Relaxed structures from a DFT study of HfCl4 adsorbed on bare TiN(100)

They can include metastable forms and reference structures, such as a clean host or a free molecule. Learned potentials proposed many of the starting structures, and made any amorphous part.

A slab (Cl4HfN52Ti52), relaxed in r2SCAN+rVV10 with the first 52 atoms held:
109
Lattice="10.77 0 0 0 10.77 0 0 0 27" pbc="T T F"
N 0 0 5
Ti 2.071 0.414 5
N 4.142 0.828 5
Ti 6.213 1.243 5
N 8.285 1.657 5
Ti 10.356 2.071 5
N 1.657 2.485 5
Ti 3.728 2.9 5
N 5.799 3.314 5
Ti 7.87 3.728 5
N 9.941 4.142 5
Ti 1.243 4.557 5
N 3.314 4.971 5
Ti 5.385 5.385 5
N 7.456 5.799 5
Ti 9.527 6.213 5
N 0.828 6.628 5
Ti 2.9 7.042 5
N 4.971 7.456 5
Ti 7.042 7.87 5
N 9.113 8.285 5
Ti 0.414 8.699 5
N 2.485 9.113 5
Ti 4.557 9.527 5
N 6.628 9.941 5
Ti 8.699 10.356 5
Ti 0 0 7.112
N 2.071 0.414 7.112
Ti 4.142 0.828 7.112
N 6.213 1.243 7.112
Ti 8.285 1.657 7.112
N 10.356 2.071 7.112
Ti 1.657 2.485 7.112
N 3.728 2.9 7.112
Ti 5.799 3.314 7.112
N 7.87 3.728 7.112
Ti 9.941 4.142 7.112
N 1.243 4.557 7.112
Ti 3.314 4.971 7.112
N 5.385 5.385 7.112
Ti 7.456 5.799 7.112
N 9.527 6.213 7.112
Ti 0.828 6.628 7.112
N 2.9 7.042 7.112
Ti 4.971 7.456 7.112
N 7.042 7.87 7.112
Ti 9.113 8.285 7.112
N 0.414 8.699 7.112
Ti 2.485 9.113 7.112
N 4.557 9.527 7.112
Ti 6.628 9.941 7.112
N 8.699 10.356 7.112
Ti 2.056 0.385 9.225
N 4.139 0.826 9.234
Ti 6.219 1.251 9.211
N 8.287 1.653 9.234
Ti 10.357 2.047 9.223
N 1.657 2.485 9.236
Ti 3.736 2.894 9.211
N 5.799 3.314 9.23
Ti 7.862 3.734 9.211
N 9.941 4.143 9.235
Ti 1.241 4.58 9.222
N 3.311 4.974 9.234
Ti 5.379 5.377 9.211
N 7.46 5.802 9.234
Ti 9.542 6.243 9.225
Ti 2.87 7.057 9.225
N 4.97 7.456 9.235
Ti 7.066 7.872 9.222
Ti 4.533 9.526 9.222
N 6.628 9.942 9.235
Ti 8.728 10.341 9.225
N 0.823 6.636 9.256
N 9.122 8.29 9.256
N 2.477 9.108 9.256
N 0.005 10.762 9.256
Ti 0.414 8.699 9.425
Ti 4.145 0.848 11.222
Ti 8.265 1.659 11.222
Ti 1.671 2.506 11.219
Ti 5.799 3.314 11.225
Ti 9.927 4.121 11.219
Ti 3.334 4.968 11.222
Ti 7.454 5.779 11.222
Ti 4.992 7.442 11.219
Ti 6.606 9.955 11.219
Ti 10.758 0.106 11.336
N 2.088 0.438 11.338
N 10.345 2.105 11.34
N 1.253 4.522 11.34
N 9.51 6.19 11.338
Ti 0.841 6.521 11.336
N 2.923 7.025 11.338
N 7.007 7.86 11.34
Ti 9.007 8.272 11.336
Ti 2.592 9.125 11.336
N 4.591 9.538 11.34
N 8.675 10.373 11.338
N 6.212 1.251 11.37
N 3.736 2.901 11.37
N 7.862 3.726 11.37
N 5.387 5.377 11.37
N 0.414 8.699 11.53
Hf 0.413 8.699 13.549
Cl 10.712 0.3 13.94
Cl 0.882 6.327 13.94
Cl 8.811 8.229 13.939
Cl 2.785 9.169 13.94

A slab (Cl4HfN52Ti52), relaxed in rev-vdW-DF2 with the first 52 atoms held:
109
Lattice="10.7851 0 0 0 10.7851 0 0 0 27.0378" pbc="T T F"
N 0 0 5.007
Ti 2.074 0.415 5.007
N 4.148 0.829 5.007
Ti 6.222 1.245 5.007
N 8.297 1.659 5.007
Ti 10.37 2.074 5.007
N 1.659 2.489 5.007
Ti 3.733 2.904 5.007
N 5.807 3.319 5.007
Ti 7.881 3.733 5.007
N 9.955 4.148 5.007
Ti 1.245 4.563 5.007
N 3.319 4.978 5.007
Ti 5.393 5.393 5.007
N 7.466 5.807 5.007
Ti 9.54 6.222 5.007
N 0.829 6.637 5.007
Ti 2.904 7.052 5.007
N 4.978 7.466 5.007
Ti 7.052 7.881 5.007
N 9.126 8.297 5.007
Ti 0.415 8.711 5.007
N 2.489 9.126 5.007
Ti 4.563 9.54 5.007
N 6.637 9.955 5.007
Ti 8.711 10.37 5.007
Ti 0 0 7.122
N 2.074 0.415 7.122
Ti 4.148 0.829 7.122
N 6.222 1.245 7.122
Ti 8.297 1.659 7.122
N 10.37 2.074 7.122
Ti 1.659 2.489 7.122
N 3.733 2.904 7.122
Ti 5.807 3.319 7.122
N 7.881 3.733 7.122
Ti 9.955 4.148 7.122
N 1.245 4.563 7.122
Ti 3.319 4.978 7.122
N 5.393 5.393 7.122
Ti 7.466 5.807 7.122
N 9.54 6.222 7.122
Ti 0.829 6.637 7.122
N 2.904 7.052 7.122
Ti 4.978 7.466 7.122
N 7.052 7.881 7.122
Ti 9.126 8.297 7.122
N 0.415 8.711 7.122
Ti 2.489 9.126 7.122
N 4.563 9.54 7.122
Ti 6.637 9.955 7.122
N 8.711 10.37 7.122
Ti 2.079 0.422 9.22
N 4.151 0.826 9.247
Ti 6.224 1.222 9.231
N 8.296 1.659 9.248
Ti 10.378 2.07 9.22
N 1.659 2.489 9.244
Ti 3.726 2.908 9.22
N 5.806 3.319 9.248
Ti 7.879 3.756 9.231
N 9.953 4.152 9.247
Ti 1.24 4.555 9.22
N 3.321 4.981 9.247
Ti 5.407 5.422 9.236
Ti 9.511 6.237 9.236
N 0.829 6.637 9.248
Ti 2.927 7.054 9.231
Ti 0.392 8.709 9.231
N 2.489 9.127 9.248
Ti 4.592 9.526 9.236
Ti 8.697 10.341 9.236
N 10.781 10.782 9.248
N 7.462 5.816 9.266
N 4.986 7.471 9.266
N 9.118 8.291 9.266
N 6.642 9.947 9.266
Ti 7.052 7.881 9.426
Ti 0.002 0.02 11.236
Ti 4.13 0.832 11.236
Ti 8.31 1.679 11.233
Ti 1.659 2.49 11.239
Ti 5.794 3.299 11.233
Ti 9.974 4.145 11.235
Ti 3.317 4.959 11.235
Ti 0.85 6.622 11.233
Ti 2.469 9.14 11.233
Ti 7.478 5.703 11.346
Ti 4.873 7.454 11.347
Ti 9.229 8.309 11.346
Ti 6.623 10.059 11.346
N 2.073 0.423 11.384
N 6.212 1.278 11.355
N 10.377 2.075 11.384
N 3.726 2.902 11.384
N 7.891 3.7 11.355
N 1.246 4.555 11.384
N 5.375 5.37 11.355
N 9.563 6.205 11.355
N 2.87 7.041 11.355
N 0.448 8.722 11.355
N 4.541 9.558 11.355
N 8.728 10.393 11.355
N 7.052 7.881 11.537
Hf 7.052 7.881 13.566
Cl 7.522 5.501 13.953
Cl 4.67 7.41 13.952
Cl 9.432 8.355 13.953
Cl 6.579 10.261 13.953

A slab (Cl4HfN52Ti52), relaxed in vdW-DF2 with the first 52 atoms held:
109
Lattice="11.0371 0 0 0 11.0371 0 0 0 27.6696" pbc="T T F"
N 0 0 5.124
Ti 2.122 0.424 5.124
N 4.245 0.849 5.124
Ti 6.367 1.274 5.124
N 8.491 1.698 5.124
Ti 10.613 2.122 5.124
N 1.698 2.547 5.124
Ti 3.821 2.972 5.124
N 5.943 3.396 5.124
Ti 8.065 3.821 5.124
N 10.188 4.245 5.124
Ti 1.274 4.67 5.124
N 3.396 5.094 5.124
Ti 5.519 5.519 5.124
N 7.641 5.943 5.124
Ti 9.763 6.367 5.124
N 0.849 6.792 5.124
Ti 2.972 7.217 5.124
N 5.094 7.641 5.124
Ti 7.217 8.065 5.124
N 9.339 8.491 5.124
Ti 0.424 8.915 5.124
N 2.547 9.339 5.124
Ti 4.67 9.763 5.124
N 6.792 10.188 5.124
Ti 8.915 10.613 5.124
Ti 0 0 7.288
N 2.122 0.424 7.288
Ti 4.245 0.849 7.288
N 6.367 1.274 7.288
Ti 8.491 1.698 7.288
N 10.613 2.122 7.288
Ti 1.698 2.547 7.288
N 3.821 2.972 7.288
Ti 5.943 3.396 7.288
N 8.065 3.821 7.288
Ti 10.188 4.245 7.288
N 1.274 4.67 7.288
Ti 3.396 5.094 7.288
N 5.519 5.519 7.288
Ti 7.641 5.943 7.288
N 9.763 6.367 7.288
Ti 0.849 6.792 7.288
N 2.972 7.217 7.288
Ti 5.094 7.641 7.288
N 7.217 8.065 7.288
Ti 9.339 8.491 7.288
N 0.424 8.915 7.288
Ti 2.547 9.339 7.288
N 4.67 9.763 7.288
Ti 6.792 10.188 7.288
N 8.915 10.613 7.288
Ti 2.128 0.433 9.43
Ti 10.622 2.117 9.43
Ti 3.811 2.977 9.43
Ti 1.268 4.66 9.43
N 4.247 0.844 9.471
Ti 6.37 1.244 9.451
N 8.491 1.699 9.473
N 1.698 2.547 9.466
N 5.942 3.396 9.473
Ti 8.063 3.85 9.451
N 10.186 4.25 9.471
N 3.401 5.097 9.471
Ti 5.54 5.559 9.464
N 7.635 5.954 9.498
Ti 9.722 6.39 9.464
N 0.849 6.791 9.473
Ti 3.002 7.219 9.451
N 5.105 7.647 9.498
N 9.329 8.483 9.498
Ti 0.395 8.912 9.451
N 2.546 9.34 9.473
Ti 4.71 9.742 9.464
N 6.798 10.177 9.498
Ti 8.893 10.572 9.464
N 11.032 11.035 9.472
Ti 7.217 8.065 9.689
Ti 11.035 0.035 11.501
Ti 4.212 0.847 11.501
Ti 8.514 1.735 11.497
Ti 1.698 2.548 11.505
Ti 5.92 3.359 11.497
Ti 10.221 4.246 11.5
Ti 3.399 5.061 11.5
Ti 0.886 6.767 11.497
Ti 2.51 9.363 11.497
N 2.119 0.435 11.636
N 6.355 1.309 11.617
N 10.623 2.126 11.636
N 3.811 2.967 11.636
N 8.078 3.784 11.617
N 1.277 4.659 11.636
N 5.499 5.491 11.614
Ti 7.649 5.798 11.624
N 9.791 6.348 11.614
N 2.936 7.204 11.617
Ti 4.949 7.632 11.625
Ti 9.483 8.5 11.624
N 0.461 8.928 11.617
N 4.643 9.783 11.614
Ti 6.782 10.333 11.624
N 8.934 10.64 11.614
N 7.217 8.065 11.878
Hf 7.217 8.065 13.92
Cl 7.69 5.641 14.326
Cl 4.792 7.591 14.325
Cl 9.64 8.543 14.326
Cl 6.74 10.489 14.326
